Relaxed structures from a DFT study of GeH4 adsorbed on bare bixbyite Y2O3(111)

They can include metastable forms and reference structures, such as a clean host or a free molecule. Learned potentials proposed many of the starting structures, and made any amorphous part.

A slab (GeH4O72Y48), relaxed in r2SCAN+rVV10 with the first 40 atoms held:
125
Lattice="14.9658 0 0 -7.4829 12.9608 0 0 0 25" pbc="T T F"
O -0.028 6.558 5
O -1.793 9.699 5
O 1.81 9.658 5.001
O 3.585 6.307 5.317
O -3.818 6.697 5.316
O 0.222 12.912 5.317
O 9.199 3.11 5.449
O 7.665 6.412 5.45
O 10.955 0.029 5.457
O 5.573 3.434 5.451
O 2.027 3.454 5.459
O 9.457 9.473 5.458
Y 7.277 2.026 5.811
Y 9.565 5.29 5.811
Y 5.596 5.64 5.811
Y -0.003 8.639 5.75
Y -1.866 5.791 5.893
Y 3.393 8.45 5.894
Y -1.538 11.675 5.894
Y 11.103 2.109 6.04
Y 3.754 2.286 6.041
Y 1.62 5.535 6.039
Y 7.582 8.562 6.041
Y -3.504 8.785 6.039
Y 1.873 11.597 6.039
Y 0.318 2.337 6.259
Y -5.621 11.512 6.259
Y 5.294 12.068 6.259
O 1.976 0.774 6.368
O 13.301 1.325 6.368
O 7.161 10.857 6.368
O 5.379 0.816 6.641
O 11.563 4.25 6.64
O 5.496 7.889 6.642
O -0.355 4.382 6.806
O 3.86 10.463 6.805
O -3.515 11.072 6.805
O -1.696 7.598 7.076
O 1.743 7.694 7.076
O -0.058 10.624 7.076
O 7.554 2.281 7.978
O 5.681 5.274 7.978
O 9.208 5.402 7.979
O 10.995 1.898 8.214
O 3.625 2.484 8.214
O 7.819 8.574 8.215
O 0.29 2.111 8.439
O 2.006 5.128 8.357
O -4.048 8.653 8.359
O -5.803 11.648 8.439
O 2.033 12.136 8.357
O 5.504 12.157 8.439
Y 2.135 0.875 8.835
Y 5.577 1.339 8.809
Y 13.134 1.412 8.833
Y 11.012 4.161 8.809
Y 5.849 7.456 8.811
Y 7.17 10.668 8.835
Y -0.005 4.321 9.017
Y 7.48 4.319 9.016
Y -3.744 10.798 9.018
Y 3.739 10.8 9.016
Y 9.109 1.181 9.225
Y 3.948 4.479 9.223
Y 1.826 7.226 9.204
Y 9.383 7.299 9.226
Y -2.139 7.76 9.202
Y 0.307 10.93 9.2
O -0.297 6.524 9.599
O 1.973 9.446 9.592
O -1.686 9.947 9.598
O -2.014 3.509 9.677
O 5.444 9.464 9.679
O -3.44 12.943 9.677
O 7.14 0.064 9.821
O 11.335 6.152 9.823
O 3.965 6.739 9.822
O 5.754 3.237 10.056
O 9.281 3.365 10.057
O 7.406 6.355 10.057
O 13.217 0.945 10.96
O 1.687 1.03 10.96
O 7.533 10.974 10.962
O 0.346 4.253 11.227
O -3.975 10.525 11.231
O 3.619 11.136 11.229
O 9.462 0.748 11.395
O 3.395 4.385 11.388
O 9.581 7.82 11.396
O 1.658 7.322 11.647
O -1.98 7.861 11.674
O 0.315 10.742 11.669
Y -0.318 6.297 11.784
Y 2.182 9.532 11.772
Y -1.867 10.084 11.777
Y 7.376 0.076 11.994
Y -1.627 3.103 11.994
Y 11.207 6.351 11.995
Y 3.849 6.526 12.004
Y 5.602 10 11.997
Y -3.986 12.81 11.995
Y 11.566 0.188 12.139
Y 1.86 2.848 12.132
Y 9.014 9.921 12.14
Y 9.363 2.998 12.223
Y 5.393 3.348 12.221
Y 7.681 6.609 12.224
Y 14.963 -0.001 12.287
O 7.292 2.226 12.588
O -2.033 5.182 12.584
O 9.386 5.204 12.589
O 5.758 5.526 12.591
O 4.001 8.609 12.585
O -1.981 12.122 12.581
O 3.811 1.938 12.715
O 11.374 2.331 12.72
O 7.253 8.684 12.72
O 0.021 2.081 13.038
O -5.697 11.895 13.039
O 5.665 11.94 13.037
H 0.491 5.382 14.245
H 2.48 3.896 14.493
H 2.762 6.36 14.501
Ge 1.845 5.213 14.93
H 1.669 5.227 16.434

A slab (GeH4O72Y48), relaxed in r2SCAN+rVV10 with the first 40 atoms held:
125
Lattice="14.9658 0 0 -7.4829 12.9608 0 0 0 25" pbc="T T F"
O -0.028 6.558 5
O -1.793 9.699 5
O 1.81 9.658 5.001
O 3.585 6.307 5.317
O -3.818 6.697 5.316
O 0.222 12.912 5.317
O 9.199 3.11 5.449
O 7.665 6.412 5.45
O 10.955 0.029 5.457
O 5.573 3.434 5.451
O 2.027 3.454 5.459
O 9.457 9.473 5.458
Y 7.277 2.026 5.811
Y 9.565 5.29 5.811
Y 5.596 5.64 5.811
Y -0.003 8.639 5.75
Y -1.866 5.791 5.893
Y 3.393 8.45 5.894
Y -1.538 11.675 5.894
Y 11.103 2.109 6.04
Y 3.754 2.286 6.041
Y 1.62 5.535 6.039
Y 7.582 8.562 6.041
Y -3.504 8.785 6.039
Y 1.873 11.597 6.039
Y 0.318 2.337 6.259
Y -5.621 11.512 6.259
Y 5.294 12.068 6.259
O 1.976 0.774 6.368
O 13.301 1.325 6.368
O 7.161 10.857 6.368
O 5.379 0.816 6.641
O 11.563 4.25 6.64
O 5.496 7.889 6.642
O -0.355 4.382 6.806
O 3.86 10.463 6.805
O -3.515 11.072 6.805
O -1.696 7.598 7.076
O 1.743 7.694 7.076
O -0.058 10.624 7.076
O 7.553 2.282 7.978
O 5.68 5.275 7.979
O 9.208 5.403 7.979
O 10.993 1.897 8.212
O 3.625 2.484 8.214
O 7.82 8.574 8.215
O 0.288 2.11 8.437
O 2.006 5.129 8.356
O -4.046 8.654 8.361
O -5.802 11.65 8.44
O 2.033 12.135 8.358
O 5.504 12.157 8.438
Y 2.134 0.877 8.839
Y 5.576 1.339 8.809
Y 13.133 1.412 8.83
Y 11.009 4.161 8.807
Y 5.85 7.456 8.811
Y 7.171 10.669 8.835
Y -0.005 4.321 9.013
Y 7.48 4.319 9.017
Y -3.744 10.799 9.019
Y 3.739 10.799 9.017
Y 9.108 1.181 9.225
Y 3.948 4.478 9.223
Y 1.826 7.226 9.203
Y 9.385 7.3 9.227
Y -2.136 7.759 9.204
Y 0.307 10.929 9.201
O -0.294 6.524 9.604
O 1.973 9.444 9.595
O -1.685 9.947 9.6
O -2.017 3.508 9.672
O 5.445 9.465 9.678
O -3.441 12.945 9.679
O 7.14 0.064 9.821
O 11.336 6.152 9.823
O 3.965 6.739 9.825
O 5.754 3.237 10.055
O 9.28 3.364 10.056
O 7.408 6.356 10.058
O 13.218 0.944 10.958
O 1.688 1.043 10.966
O 7.535 10.977 10.961
O 0.34 4.242 11.213
O -3.974 10.527 11.232
O 3.619 11.135 11.23
O 9.463 0.748 11.394
O 3.398 4.385 11.387
O 9.584 7.822 11.397
O 1.661 7.317 11.657
O -1.973 7.858 11.677
O 0.315 10.742 11.669
Y -0.31 6.286 11.791
Y 2.183 9.53 11.775
Y -1.867 10.083 11.779
Y 7.377 0.075 11.994
Y -1.632 3.101 11.98
Y 11.211 6.352 11.996
Y 3.848 6.525 12.001
Y 5.603 10.001 11.996
Y -3.986 12.817 11.997
Y 11.566 0.187 12.139
Y 1.863 2.865 12.146
Y 9.015 9.925 12.141
Y 9.363 2.998 12.223
Y 5.395 3.349 12.223
Y 7.683 6.61 12.224
Y -0.001 0.003 12.283
O 7.294 2.226 12.587
O -2.031 5.176 12.585
O 9.388 5.204 12.588
O 5.759 5.527 12.588
O 4.005 8.608 12.578
O -1.981 12.124 12.579
O 3.811 1.943 12.721
O 11.375 2.33 12.718
O 7.256 8.687 12.719
O 0.014 2.089 13.049
O -5.698 11.901 13.039
O 5.668 11.943 13.035
H 1.133 4.869 13.858
Ge 0.857 4.199 15.231
H 1.746 2.97 15.302
H -0.617 3.905 15.352
H 1.317 5.231 16.261

A slab (GeH4O72Y48), relaxed in r2SCAN+rVV10 with the first 40 atoms held:
125
Lattice="14.9658 0 0 -7.4829 12.9608 0 0 0 25" pbc="T T F"
O -0.028 6.558 5
O -1.793 9.699 5
O 1.81 9.658 5.001
O 3.585 6.307 5.317
O -3.818 6.697 5.316
O 0.222 12.912 5.317
O 9.199 3.11 5.449
O 7.665 6.412 5.45
O 10.955 0.029 5.457
O 5.573 3.434 5.451
O 2.027 3.454 5.459
O 9.457 9.473 5.458
Y 7.277 2.026 5.811
Y 9.565 5.29 5.811
Y 5.596 5.64 5.811
Y -0.003 8.639 5.75
Y -1.866 5.791 5.893
Y 3.393 8.45 5.894
Y -1.538 11.675 5.894
Y 11.103 2.109 6.04
Y 3.754 2.286 6.041
Y 1.62 5.535 6.039
Y 7.582 8.562 6.041
Y -3.504 8.785 6.039
Y 1.873 11.597 6.039
Y 0.318 2.337 6.259
Y -5.621 11.512 6.259
Y 5.294 12.068 6.259
O 1.976 0.774 6.368
O 13.301 1.325 6.368
O 7.161 10.857 6.368
O 5.379 0.816 6.641
O 11.563 4.25 6.64
O 5.496 7.889 6.642
O -0.355 4.382 6.806
O 3.86 10.463 6.805
O -3.515 11.072 6.805
O -1.696 7.598 7.076
O 1.743 7.694 7.076
O -0.058 10.624 7.076
O 7.556 2.279 7.977
O 5.685 5.275 7.976
O 9.208 5.402 7.978
O 10.996 1.897 8.213
O 3.626 2.482 8.213
O 7.818 8.574 8.215
O 0.29 2.111 8.439
O 2.005 5.128 8.354
O -4.049 8.655 8.359
O -5.803 11.65 8.44
O 2.033 12.133 8.358
O 5.504 12.157 8.44
Y 2.135 0.877 8.838
Y 5.578 1.338 8.809
Y 13.135 1.412 8.834
Y 11.012 4.161 8.809
Y 5.848 7.456 8.811
Y 7.17 10.669 8.836
Y -0.003 4.321 9.017
Y 7.481 4.318 9.015
Y -3.745 10.8 9.018
Y 3.739 10.798 9.017
Y 9.11 1.18 9.224
Y 3.95 4.477 9.215
Y 1.825 7.224 9.202
Y 9.381 7.299 9.226
Y -2.141 7.76 9.201
Y 0.307 10.928 9.201
O -0.297 6.526 9.596
O 1.973 9.442 9.596
O -1.686 9.948 9.598
O -2.014 3.509 9.677
O 5.445 9.464 9.679
O -3.441 12.945 9.68
O 7.141 0.062 9.821
O 11.333 6.153 9.822
O 3.962 6.739 9.822
O 5.758 3.234 10.051
O 9.282 3.363 10.056
O 7.405 6.354 10.058
O 13.219 0.945 10.961
O 1.689 1.04 10.964
O 7.534 10.976 10.962
O 0.345 4.254 11.229
O -3.976 10.528 11.232
O 3.618 11.132 11.232
O 9.464 0.747 11.393
O 3.405 4.373 11.367
O 9.577 7.822 11.395
O 1.655 7.314 11.663
O -1.986 7.862 11.672
O 0.315 10.739 11.671
Y -0.327 6.296 11.783
Y 2.183 9.526 11.775
Y -1.869 10.085 11.777
Y 7.378 0.074 11.993
Y -1.627 3.102 11.994
Y 11.201 6.353 11.993
Y 3.843 6.516 12
Y 5.601 9.999 11.997
Y -3.986 12.816 11.998
Y 11.566 0.187 12.139
Y 1.863 2.857 12.142
Y 9.013 9.924 12.142
Y 9.364 2.997 12.223
Y 5.394 3.347 12.217
Y 7.676 6.61 12.224
Y -0.001 0.003 12.289
O 7.295 2.224 12.585
O -2.042 5.179 12.577
O 9.381 5.204 12.588
O 5.753 5.524 12.594
O 4.004 8.601 12.579
O -1.98 12.125 12.579
O 3.811 1.943 12.724
O 11.374 2.328 12.72
O 7.253 8.686 12.723
O 0.024 2.087 13.044
O -5.696 11.898 13.039
O 5.666 11.941 13.037
H 2.442 4.975 13.883
H 0.167 5.833 14.354
Ge 1.584 5.719 14.921
H 2.191 7.098 15.107
H 1.555 4.919 16.205

A slab (GeH4O72Y48), relaxed in r2SCAN+rVV10 with the first 40 atoms held:
125
Lattice="14.9658 0 0 -7.4829 12.9608 0 0 0 25" pbc="T T F"
O -0.028 6.558 5
O -1.793 9.699 5
O 1.81 9.658 5.001
O 3.585 6.307 5.317
O -3.818 6.697 5.316
O 0.222 12.912 5.317
O 9.199 3.11 5.449
O 7.665 6.412 5.45
O 10.955 0.029 5.457
O 5.573 3.434 5.451
O 2.027 3.454 5.459
O 9.457 9.473 5.458
Y 7.277 2.026 5.811
Y 9.565 5.29 5.811
Y 5.596 5.64 5.811
Y -0.003 8.639 5.75
Y -1.866 5.791 5.893
Y 3.393 8.45 5.894
Y -1.538 11.675 5.894
Y 11.103 2.109 6.04
Y 3.754 2.286 6.041
Y 1.62 5.535 6.039
Y 7.582 8.562 6.041
Y -3.504 8.785 6.039
Y 1.873 11.597 6.039
Y 0.318 2.337 6.259
Y -5.621 11.512 6.259
Y 5.294 12.068 6.259
O 1.976 0.774 6.368
O 13.301 1.325 6.368
O 7.161 10.857 6.368
O 5.379 0.816 6.641
O 11.563 4.25 6.64
O 5.496 7.889 6.642
O -0.355 4.382 6.806
O 3.86 10.463 6.805
O -3.515 11.072 6.805
O -1.696 7.598 7.076
O 1.743 7.694 7.076
O -0.058 10.624 7.076
O 7.553 2.281 7.979
O 5.68 5.273 7.979
O 9.207 5.402 7.979
O 10.993 1.897 8.213
O 3.625 2.484 8.214
O 7.82 8.573 8.215
O 0.288 2.11 8.438
O 2.007 5.128 8.357
O -4.047 8.653 8.361
O -5.803 11.65 8.44
O 2.033 12.135 8.358
O 5.504 12.157 8.438
Y 2.134 0.877 8.838
Y 5.576 1.339 8.809
Y 13.134 1.412 8.831
Y 11.01 4.16 8.807
Y 5.851 7.456 8.81
Y 7.17 10.669 8.835
Y -0.005 4.323 9.015
Y 7.479 4.319 9.017
Y -3.744 10.799 9.019
Y 3.739 10.799 9.017
Y 9.108 1.18 9.225
Y 3.947 4.477 9.226
Y 1.827 7.226 9.203
Y 9.385 7.298 9.228
Y -2.136 7.759 9.204
Y 0.306 10.929 9.201
O -0.293 6.527 9.599
O 1.974 9.445 9.594
O -1.685 9.947 9.6
O -2.017 3.508 9.674
O 5.445 9.463 9.678
O -3.442 12.945 9.68
O 7.14 0.063 9.821
O 11.337 6.149 9.824
O 3.968 6.738 9.823
O 5.752 3.236 10.057
O 9.28 3.364 10.057
O 7.409 6.355 10.058
O 13.216 0.942 10.958
O 1.688 1.044 10.966
O 7.535 10.974 10.961
O 0.341 4.245 11.217
O -3.974 10.526 11.232
O 3.619 11.135 11.23
O 9.462 0.747 11.395
O 3.394 4.386 11.394
O 9.587 7.818 11.399
O 1.666 7.32 11.648
O -1.978 7.857 11.672
O 0.314 10.741 11.669
Y -0.309 6.297 11.79
Y 2.183 9.53 11.775
Y -1.868 10.082 11.779
Y 7.376 0.075 11.994
Y -1.628 3.099 11.982
Y 11.212 6.348 11.995
Y 3.852 6.527 11.997
Y 5.603 9.999 11.996
Y -3.987 12.817 11.998
Y 11.566 0.186 12.139
Y 1.853 2.857 12.149
Y 9.015 9.922 12.14
Y 9.362 2.996 12.223
Y 5.391 3.348 12.224
Y 7.684 6.608 12.225
Y 14.963 -0.001 12.286
O 7.292 2.225 12.587
O -2.023 5.176 12.599
O 9.391 5.202 12.59
O 5.76 5.526 12.587
O 4.004 8.609 12.582
O -1.982 12.124 12.579
O 3.806 1.943 12.726
O 11.375 2.331 12.718
O 7.256 8.684 12.717
O 0.012 2.081 13.044
O -5.697 11.897 13.037
O 5.666 11.94 13.036
H 0.938 5 13.856
H -0.484 6.8 14.676
Ge 0.138 5.462 15.089
H -0.909 4.44 15.45
H 1.143 5.719 16.202
